Computed properties of SbO2At (Cmcm)

This crystal was built from TaO2At (Cmcm; itself a constructed crystal) by replacing Ta by Sb.

Method
rVV10: plane-wave DFT (our DFT code), gave the structure
r2SCAN+D3(BJ): meta-GGA DFT (our DFT code), relaxed for itself
HLE17: meta-GGA DFT (VASP), at the rVV10 geometry

Computing times, on virtual CPUs of a shared AMD EPYC server
Method | k-points | One run
rVV10 (our DFT code) | 10×9×9 | 94 s on 2 CPUs
r2SCAN+D3(BJ) (our DFT code) | 10×9×9 | 72 s on 2 CPUs
HLE17 (VASP) | 10×9×9 | not given
HISS (our DFT code) | 5×5×5 | 69 s on 6 CPUs
HSE06+D3(BJ) (our DFT code) | 5×5×5 | 89 s on 6 CPUs
One run is the wall time to compute the 8-atom cell from scratch, at fixed geometry with those k-points, plus any analysis of its bands, orbitals and charges, which differs between methods.

Spin-orbit coupling splits the 6p bands of At by 2 eV or more, so the gaps, masses and densities of states of a method without it are rough. HLE17 is the meta-GGA TPSS with its exchange raised by a quarter and its correlation halved, for band gaps. The density of states is a broadened average over interpolated bands, and can be 20% or more from the value at the Fermi level itself. The geometry comes from the rVV10 functional, which tends to make lattice constants too large, by up to about 3%.

Structure
The crystal is orthorhombic (Cmcm). Its primitive cell in fractional coordinates:
a, b, c = 4.134, 3.875, 10.994 Å; α, β, γ = 79.85°, 90°, 90°
O 0.75 0.414 0.172
O 0.25 0.586 0.828
O 0.75 0.032 0.936
O 0.25 0.968 0.064
Sb 0.75 0.9369 0.1263
Sb 0.25 0.0631 0.8737
At 0.75 0.1917 0.6166
At 0.25 0.8083 0.3834

Stability
At 0 K, rVV10 finds a vibration that is very soft or unstable.

Properties
Property | Method and value
Formation energy (eV/atom) | rVV10 gives −0.914, r2SCAN+D3(BJ) gives −0.959
Volume per atom (Å³) | rVV10 gives 21.67, r2SCAN+D3(BJ) gives 20.18
Density of states at E_F (states/eV per atom) | rVV10 gives 0.51, r2SCAN+D3(BJ) gives 0.31, HLE17 gives 0.59
Highest phonon at Γ (cm⁻¹) | rVV10 gives 603, r2SCAN+D3(BJ) gives 717

It has no band gap in rVV10, and the states at the Fermi level are mainly At p.